Relaxed point defects in FeZnRh2 (I4/mmm)

Each is one defect in a periodic cell, named by the atoms that it adds and removes. Nearby atoms may have rearranged, and its site needn't be the most stable one. Unless it was free, the lattice is the bulk crystal's, which may come from another functional.

One Fe vacancy (Fe17Rh36Zn18, net moment 78.9 μB), relaxed in r2SCAN:
71
Lattice="-6.3386 -6.3386 -5.9549 -6.3386 6.3386 -5.9549 6.3386 6.3386 -5.9549" pbc="T T T"
Rh -6.339 4.245 -14.911
Rh -4.245 6.339 -14.911
Zn -6.339 2.133 -13.409
Zn -2.105 2.105 -13.38
Fe -4.24 4.24 -13.436
Zn -2.133 6.339 -13.409
Rh -10.602 0 -11.884
Rh -2.075 0 -11.884
Rh -8.452 2.124 -11.911
Rh -4.225 2.124 -11.911
Rh 0 2.075 -11.884
Rh -6.339 4.223 -11.906
Rh -2.124 4.225 -11.911
Rh -4.223 6.339 -11.906
Rh -2.124 8.452 -11.911
Rh 0 10.602 -11.884
Fe -8.453 0 -10.402
Fe -4.225 0 -10.402
Zn -6.339 2.099 -10.43
Zn -2.113 2.113 -10.426
Fe -4.226 4.226 -10.401
Fe 0 4.225 -10.402
Zn -2.099 6.339 -10.43
Fe 0 8.453 -10.402
Rh -2.094 0 -8.956
Rh 0 2.094 -8.956
Rh -8.447 -2.121 -8.93
Rh -4.231 -2.121 -8.93
Rh -6.339 0 -8.922
Rh -8.447 2.121 -8.93
Rh -4.231 2.121 -8.93
Rh -6.339 4.226 -8.94
Rh -2.121 4.231 -8.93
Rh 2.121 4.231 -8.93
Rh -4.226 6.339 -8.94
Rh 0 6.339 -8.922
Rh -2.121 8.447 -8.93
Rh 2.121 8.447 -8.93
Fe -2.098 -2.098 -7.481
Zn -4.206 0 -7.454
Fe -2.098 2.098 -7.481
Fe 2.098 2.098 -7.481
Zn 0 4.206 -7.454
Zn -4.234 -4.234 -7.425
Fe -6.339 -2.15 -7.431
Zn 0 0 -7.45
Fe -6.339 2.15 -7.431
Zn -4.234 4.234 -7.425
Zn 4.234 4.234 -7.425
Fe -2.15 6.339 -7.431
Fe 2.15 6.339 -7.431
Rh -4.214 -2.114 -5.956
Rh -6.339 0 -5.971
Rh -2.116 0 -5.951
Rh -4.214 2.114 -5.956
Rh 0 2.116 -5.951
Rh -2.114 4.214 -5.956
Rh 2.114 4.214 -5.956
Rh 0 6.339 -5.971
Zn -4.226 -4.226 -4.471
Zn -4.24 0 -4.475
Zn 0 0 -4.48
Zn -4.226 4.226 -4.471
Zn 0 4.24 -4.475
Zn 4.226 4.226 -4.471
Fe -2.112 -2.112 -4.446
Fe -2.112 2.112 -4.446
Fe 2.112 2.112 -4.446
Rh -2.112 0 -2.985
Rh 0 2.112 -2.985
Fe 0 0 -1.509
